Relaxed structures from a DFT study of the aqueous cleavage of the Ge-Ge bond of Ge(SiH3)2(OH)-GeH3 (a cluster model of SiGe) by OH⁻; 3 further explicit waters

They can include metastable forms and fragments. Learned potentials proposed many of the starting structures.

The reactants' complex (2 Ge, 17 H, 5 O and 2 Si atoms, charge -1, singlet), relaxed in B3LYP-D4 in a continuum of water:
26
pbc="F F F"
O -0.467 0.318 -0.922
Ge -0.221 -0.717 0.52
Si -2.332 -1.685 1.14
Si 0.678 0.615 2.311
Ge 1.383 -2.467 -0.098
O 1.15 3.595 -0.352
O -0.973 -1.222 -2.989
O 1.853 1.224 -1.686
O -1.488 2.631 -0.346
H -1.129 1.699 -0.559
H -2.871 -2.519 0.032
H -2.197 -2.546 2.347
H -3.329 -0.62 1.439
H 2.008 1.169 1.943
H 0.845 -0.212 3.538
H -0.224 1.752 2.641
H 2.739 -1.843 -0.502
H 1.648 -3.462 1.055
H 0.866 -3.278 -1.31
H 1.531 2.807 -0.799
H -0.468 -2.025 -2.794
H -0.79 -0.62 -2.197
H 0.952 0.841 -1.403
H 2.507 0.645 -1.268
H 0.196 3.364 -0.282
H -1.87 2.555 0.541

The products' complex (2 Ge, 17 H, 5 O and 2 Si atoms, charge -1, singlet), relaxed in B3LYP-D4 in a continuum of water:
26
pbc="F F F"
O -0.048 -0.482 1.057
Ge 0.82 0.612 -0.007
Si -0.612 1.795 -1.552
Si 2.792 -0.44 -0.913
Ge -1.609 -2.307 -1.601
O -2.261 0.539 1.899
O 1.19 -2.713 1.586
O 1.43 2.042 1.033
O -0.981 3.029 2.09
H -0.502 -1.409 -2.179
H -2.041 1.514 -1.26
H -0.325 1.376 -2.949
H -0.379 3.26 -1.449
H 2.437 -1.69 -1.632
H 3.746 -0.769 0.18
H 3.47 0.477 -1.868
H -2.648 -1.441 -0.872
H -2.296 -3.062 -2.756
H -0.992 -3.322 -0.625
H -1.403 0.102 1.55
H 1.923 -2.474 2.172
H 0.717 -1.836 1.393
H -2.878 0.507 1.153
H 2.035 1.736 1.728
H -1.499 2.192 2.039
H -0.085 2.763 1.784

An intermediate (2 Ge, 17 H, 5 O and 2 Si atoms, charge -1, singlet), relaxed in B3LYP-D4 in a continuum of water:
26
pbc="F F F"
O -1.166 1.965 1.124
Ge -0.111 0.353 0.538
Si 1.413 0.306 2.374
Si 0.497 1.44 -1.503
Ge -2.025 -1.16 0.532
O 1.095 -1.36 -0.226
O 0.021 -2.145 -2.508
O -3.099 2.296 -0.691
O 3.695 -1.064 -0.549
H -1.591 1.792 1.977
H 1.011 1.219 3.48
H 2.773 0.713 1.924
H 1.516 -1.07 2.932
H 0.477 2.918 -1.336
H 1.856 1.046 -1.953
H -0.461 1.097 -2.588
H -2.609 -1.292 -0.896
H -1.638 -2.581 1
H -3.164 -0.651 1.448
H 0.978 -2.112 0.373
H -0.919 -1.931 -2.416
H 0.428 -1.851 -1.633
H -3.239 1.409 -1.052
H -2.393 2.173 0.008
H 2.7 -1.16 -0.413
H 3.955 -0.351 0.053

An intermediate (2 Ge, 17 H, 5 O and 2 Si atoms, charge -1, singlet), relaxed in B3LYP-D4 in a continuum of water:
26
pbc="F F F"
O 0.209 -1.01 -0.869
Ge 1.04 -0.038 0.439
Si 2.027 1.953 -0.472
Si 2.329 -1.688 1.614
Ge -0.798 1.264 -3.102
O -0.284 0.585 1.535
O -1.618 -2.738 0.143
O -1.577 -1.578 2.618
O -2.156 2.193 0.31
H -0.125 -0.402 -1.593
H 2.979 2.496 0.533
H 2.769 1.616 -1.71
H 0.983 2.966 -0.752
H 3.439 -2.155 0.746
H 1.453 -2.834 1.965
H 2.887 -1.089 2.853
H 0.167 2.298 -3.848
H -1.731 2.412 -2.476
H -1.745 1.015 -4.367
H -0.748 -0.16 1.995
H -2.469 -2.591 -0.296
H -0.988 -2.108 -0.296
H -1.63 -2.073 1.761
H -0.984 -2.105 3.175
H -1.944 2.162 -0.64
H -1.484 1.608 0.734
